Relaxed structures: Fm-3m Li2Te(110) on Pm-3m TlCl(110)

2 cells of Li2Te(110) on 3 of TlCl(110), with [001] along [1-11]; the film is strained by +1.4% and +1.4% in the plane and −0.5% along its normal. The learned potential PET-MAD placed the film on the substrate, for up to three pairs of terminations. DFT then relaxed up to 6 Å on each side of the interface, with the rest of the substrate held and the rest of the film rigid, and the same atoms of each slab alone.

The interface (21 Cl, 32 Li, 16 Te and 21 Tl atoms), relaxed in r2SCAN+rVV10:
90
Lattice="3.7962 5.3686 0 -7.5924 5.3686 0 0 0 50.4" pbc="T T F"
Tl -3.807 5.366 7.399
Tl -0.011 5.367 7.399
Tl 3.785 5.366 7.399
Cl -1.908 2.689 7.467
Cl 1.888 2.689 7.467
Cl -1.908 8.058 7.467
Cl -5.696 5.369 10.026
Cl -1.9 5.369 10.026
Cl 1.896 5.369 10.026
Tl -3.793 2.684 10.082
Tl 0.003 2.684 10.082
Tl -3.793 8.053 10.082
Tl 0 0 12.833
Cl -1.898 2.684 12.833
Cl 1.898 2.684 12.833
Tl -3.796 5.369 12.833
Tl 0 5.369 12.833
Cl -1.898 8.053 12.833
Tl -3.796 2.684 15.517
Tl 0 2.684 15.517
Cl -5.694 5.369 15.517
Cl -1.898 5.369 15.517
Cl 1.898 5.369 15.517
Tl -3.796 8.053 15.517
Tl 0 0 18.201
Cl -1.898 2.684 18.201
Cl 1.898 2.684 18.201
Tl -3.796 5.369 18.201
Tl 0 5.369 18.201
Cl -1.898 8.053 18.201
Cl -1.834 5.366 20.785
Tl -3.766 8.19 20.847
Tl 0.021 2.671 20.872
Cl 1.892 5.424 20.868
Tl -0.103 7.863 20.856
Cl -5.606 5.479 20.983
Tl -3.529 4.914 23.456
Cl -2.347 8.028 23.473
Tl 3.564 5.437 24.066
Tl -0.013 6.383 24.364
Cl -1.236 3.224 25.211
Cl -5.257 6.152 25.401
Li -0.196 4.424 27.043
Te 2.641 4.622 27.026
Li -3.982 7.316 26.988
Li -2.023 1.952 27.098
Li -5.85 4.577 27.052
Te -1.103 7.225 27.113
Li -0.132 0.54 29.332
Li 1.762 3.214 29.348
Li -3.911 3.229 29.373
Te -1.076 3.214 29.39
Te -4.874 5.906 29.359
Li -2.039 5.871 29.369
Li -2.03 1.871 31.639
Li -5.826 4.555 31.639
Li -0.127 4.563 31.638
Te 2.718 4.559 31.638
Li -3.923 7.247 31.638
Te -1.078 7.244 31.638
Li -0.127 0.537 33.918
Li -3.923 3.221 33.918
Te -1.078 3.217 33.918
Li 1.767 3.213 33.919
Te -4.874 5.902 33.918
Li -2.03 5.897 33.919
Li -2.03 1.871 36.199
Li -5.826 4.555 36.199
Li -0.127 4.563 36.198
Te 2.718 4.559 36.199
Li -3.923 7.247 36.198
Te -1.078 7.244 36.199
Li -0.127 0.537 38.478
Li -3.923 3.221 38.478
Te -1.078 3.217 38.479
Li 1.767 3.213 38.479
Te -4.874 5.902 38.479
Li -2.03 5.897 38.479
Li -2.021 1.883 40.748
Li -5.817 4.567 40.748
Li -0.141 4.548 40.752
Te 2.719 4.559 40.776
Li -3.937 7.232 40.752
Te -1.078 7.243 40.776
Li -0.001 0.712 42.823
Li 1.639 3.034 42.825
Li -3.797 3.396 42.823
Li -2.158 5.718 42.825
Te -1.079 3.215 42.989
Te -4.875 5.9 42.989

The strained slab of Fm-3m Li2Te(110) alone (32 Li and 16 Te atoms), relaxed in r2SCAN+rVV10:
48
Lattice="3.7962 5.3686 0 -7.5924 5.3686 0 0 0 30.24" pbc="T T F"
Te 2.717 4.55 7.187
Te -1.077 7.233 7.187
Li -2.155 1.684 7.367
Li -5.952 4.367 7.37
Li -0.003 4.727 7.366
Li -3.801 7.41 7.361
Li -0.136 0.516 9.426
Li -3.93 3.199 9.428
Te -1.078 3.209 9.407
Li 1.778 3.218 9.429
Te -4.874 5.893 9.406
Li -2.019 5.905 9.426
Li -2.03 1.862 11.703
Li -5.826 4.547 11.703
Li -0.126 4.555 11.702
Te 2.718 4.551 11.703
Li -3.923 7.239 11.702
Te -1.078 7.235 11.703
Li -0.126 0.528 13.982
Li -3.923 3.213 13.982
Te -1.078 3.209 13.983
Li 1.767 3.205 13.983
Te -4.874 5.893 13.983
Li -2.03 5.889 13.983
Li -2.03 1.862 16.263
Li -5.826 4.547 16.263
Li -0.126 4.555 16.262
Te 2.718 4.551 16.263
Li -3.923 7.239 16.262
Te -1.078 7.235 16.263
Li -0.126 0.528 18.543
Li -3.923 3.213 18.543
Te -1.078 3.209 18.543
Li 1.767 3.205 18.543
Te -4.874 5.893 18.543
Li -2.03 5.889 18.543
Li -2.021 1.875 20.812
Li -0.141 4.539 20.817
Li -5.817 4.559 20.812
Te 2.719 4.551 20.84
Li -3.937 7.223 20.817
Te -1.077 7.235 20.84
Li -0.001 0.704 22.887
Li 1.639 3.025 22.889
Li -3.797 3.388 22.887
Li -2.157 5.71 22.889
Te -1.079 3.207 23.053
Te -4.875 5.891 23.053
